Relaxed structures: P213 CoSi(110) on P42/nmc ZrO2(100)

2 cells of CoSi(110) on 3 of ZrO2(100), with [1-10] along [011]; the film is strained by +2.9% and +0.6% in the plane and −1.0% along its normal. The learned potential PET-MAD placed the film on the substrate, for up to three pairs of terminations. DFT then relaxed up to 6 Å on each side of the interface, with the rest of the substrate held and the rest of the film rigid, and the same atoms of each slab alone.

The interface (32 Co, 66 O, 32 Si and 33 Zr atoms), relaxed in r2SCAN+rVV10:
163
Lattice="3.5958 5.2012 0 -7.1917 5.2012 0 0 0 44.8" pbc="T T F"
O -5.395 6.178 6.733
O -1.799 6.178 6.733
O 1.797 6.178 6.733
O -1.799 3.429 6.788
O 1.797 3.429 6.788
O -1.799 8.63 6.788
Zr 0 2.107 7.072
Zr -3.596 7.309 7.072
Zr 0 7.309 7.072
Zr -5.393 4.759 8.338
Zr -1.797 4.759 8.338
Zr 1.799 4.759 8.338
O 0.001 0.749 8.592
O -3.597 3.389 8.625
O -0.001 3.389 8.625
O -3.594 5.95 8.592
O 0.001 5.95 8.592
O -3.597 8.59 8.625
O -5.396 4.185 10.402
O -1.8 4.185 10.402
O 1.796 4.185 10.402
O -1.797 1.598 10.556
Zr 0.003 2.546 10.559
O -5.393 6.799 10.556
O -1.797 6.799 10.556
Zr -3.593 7.747 10.559
Zr 0.003 7.747 10.559
O 0 1.041 12.244
O -3.596 3.642 12.244
O 0 3.642 12.244
Zr -5.394 5.201 12.244
Zr -1.798 5.201 12.244
Zr 1.798 5.201 12.244
O -3.596 6.242 12.244
O 0 6.242 12.244
O -3.596 8.843 12.244
O -1.798 1.56 14.042
Zr -3.596 2.601 14.042
Zr 0 2.601 14.042
O -5.394 4.16 14.042
O -1.798 4.16 14.042
O 1.798 4.16 14.042
O -5.394 6.761 14.042
O -1.798 6.761 14.042
Zr -3.596 7.802 14.042
O 0 1.041 15.84
O -3.596 3.642 15.84
O 0 3.642 15.84
Zr -5.394 5.201 15.84
Zr -1.798 5.201 15.84
Zr 1.798 5.201 15.84
O -3.596 6.242 15.84
O 0 6.242 15.84
O -3.596 8.843 15.84
O -1.798 1.56 17.638
Zr -3.596 2.601 17.638
Zr 0 2.601 17.638
O -5.394 4.16 17.638
O -1.798 4.16 17.638
O 1.798 4.16 17.638
O -5.394 6.761 17.638
O -1.798 6.761 17.638
Zr -3.596 7.802 17.638
O 0 1.041 19.436
O -3.596 3.642 19.436
O 0 3.642 19.436
Zr -5.394 5.201 19.436
Zr -1.798 5.201 19.436
Zr 1.798 5.201 19.436
O -3.596 6.242 19.436
O 0 6.242 19.436
O -3.596 8.843 19.436
O -1.813 1.575 21.142
Zr -3.58 2.598 21.203
Zr -0.023 2.577 21.223
O -5.426 4.143 21.193
O -1.791 4.167 21.241
Zr -3.582 7.785 21.217
O 1.821 4.141 21.253
O -5.4 6.736 21.278
O -1.77 6.752 21.251
O -0.097 1.01 22.988
O -0.031 3.641 23.036
O -3.645 3.683 22.997
Zr -5.423 5.148 23.02
O -3.562 6.188 22.981
Zr 1.809 5.066 23.12
Zr -1.739 5.176 23.079
O 0.071 6.263 23.071
O -3.52 8.813 23.054
O -5.443 6.576 24.58
Zr -3.656 7.551 24.725
Zr -0.002 7.772 24.732
Zr 0.095 2.518 24.818
O 1.778 3.917 24.824
O -1.785 6.641 24.778
O -5.312 3.995 24.945
O -1.763 3.982 24.882
O -1.797 1.316 24.952
Si 1.116 6.032 26.489
Si -2.445 9.284 26.456
Si -1.527 4.301 26.628
Co 2.437 4.044 26.699
Co -1.154 6.524 26.72
Si -4.989 7.044 27.142
Co 0.077 2.805 27.519
Co -3.519 5.385 27.59
Co -2.596 2.685 27.767
Co -6.189 5.441 27.99
Co -3.152 8.003 28.339
Si -1.04 1.005 28.443
Si -4.587 3.504 28.388
Co 0.411 5.344 28.461
Si -1.823 6.123 28.926
Si 1.772 3.568 28.971
Si -0.959 3.552 29.373
Si -4.504 6.123 29.456
Co 0.523 1.706 29.991
Co -3.062 4.242 29.961
Si 0.507 7.104 29.982
Si -3.076 9.707 30.014
Co 1.938 5.348 30.599
Co -1.667 7.935 30.573
Co -0.76 5.357 30.843
Co -4.332 7.952 30.83
Co -1.422 2.746 31.498
Si 0.741 3.555 31.468
Co -5.015 5.338 31.518
Si -2.843 6.14 31.472
Si -0.049 0.935 32.067
Si -3.645 3.535 32.067
Si 0.862 6.143 32.459
Si -2.734 8.743 32.459
Co 2.318 4.24 33.005
Si -1.281 4.507 33.025
Co -1.277 6.841 33.005
Si -4.877 7.108 33.025
Co 0.132 2.75 33.639
Co -3.463 5.351 33.639
Co -2.557 2.751 33.883
Co -6.152 5.352 33.883
Si -1.059 0.922 34.549
Si -4.654 3.522 34.549
Co 0.398 5.359 34.535
Co -3.198 7.959 34.535
Si 1.764 3.558 35.116
Si -1.832 6.159 35.116
Si -0.944 3.532 35.482
Si -4.54 6.132 35.482
Co 0.517 1.635 35.979
Co -3.078 4.236 35.979
Si 0.502 7.061 36.236
Si -3.093 9.662 36.236
Co 1.965 5.355 36.731
Co -1.631 7.955 36.731
Co -0.82 5.308 36.89
Co -4.415 7.909 36.89
Co -1.393 2.739 37.53
Si 0.722 3.575 37.523
Co -4.989 5.34 37.53
Si -2.873 6.176 37.523
Si 0.074 1.012 38.092
Si -3.521 3.612 38.092

The strained slab of P213 CoSi(110) alone (32 Co and 32 Si atoms), relaxed in r2SCAN+rVV10:
64
Lattice="3.5958 5.2012 0 -7.1917 5.2012 0 0 0 25.6" pbc="T T F"
Si 0.828 5.931 6.937
Si -2.768 8.532 6.937
Co 2.325 4.161 7.519
Si -1.343 4.454 7.491
Co -1.27 6.761 7.519
Si -4.939 7.055 7.491
Co 0.144 2.779 8.138
Co -3.452 5.38 8.138
Co -2.547 2.642 8.291
Co -6.143 5.242 8.291
Si -1.002 0.905 8.798
Si -4.598 3.505 8.798
Co 0.398 5.286 9.071
Co -3.198 7.887 9.071
Si 1.752 3.468 9.569
Si -1.844 6.068 9.569
Si -0.959 3.453 9.929
Si -4.555 6.054 9.929
Co 0.521 1.567 10.504
Co -3.075 4.167 10.504
Si 0.526 7.057 10.491
Si -3.07 9.657 10.491
Co 1.926 5.285 11.151
Co -1.67 7.885 11.151
Co -0.741 5.279 11.405
Co -4.337 7.879 11.404
Co -1.406 2.678 12.033
Si 0.752 3.47 12.018
Co -5.002 5.279 12.033
Si -2.844 6.071 12.018
Si -0.044 0.868 12.611
Si -3.64 3.468 12.611
Si 0.867 6.076 13.003
Si -2.729 8.676 13.003
Co 2.323 4.173 13.549
Co -1.272 6.774 13.549
Si -1.276 4.44 13.569
Si -4.872 7.041 13.569
Co 0.138 2.683 14.182
Co -3.458 5.284 14.182
Co -2.551 2.684 14.427
Co -6.147 5.285 14.427
Si -1.053 0.855 15.093
Si -4.649 3.455 15.093
Co 0.403 5.291 15.079
Co -3.193 7.892 15.079
Si 1.769 3.491 15.66
Si -1.826 6.091 15.66
Si -0.939 3.465 16.026
Si -4.535 6.065 16.026
Co 0.523 1.568 16.523
Co -3.073 4.169 16.523
Si 0.508 6.994 16.78
Si -3.088 9.595 16.78
Co 1.97 5.288 17.274
Co -1.626 7.888 17.274
Co -0.814 5.241 17.434
Co -4.41 7.842 17.434
Co -1.388 2.672 18.073
Si 0.727 3.508 18.067
Co -4.983 5.273 18.073
Si -2.868 6.109 18.067
Si 0.079 0.945 18.635
Si -3.516 3.545 18.635
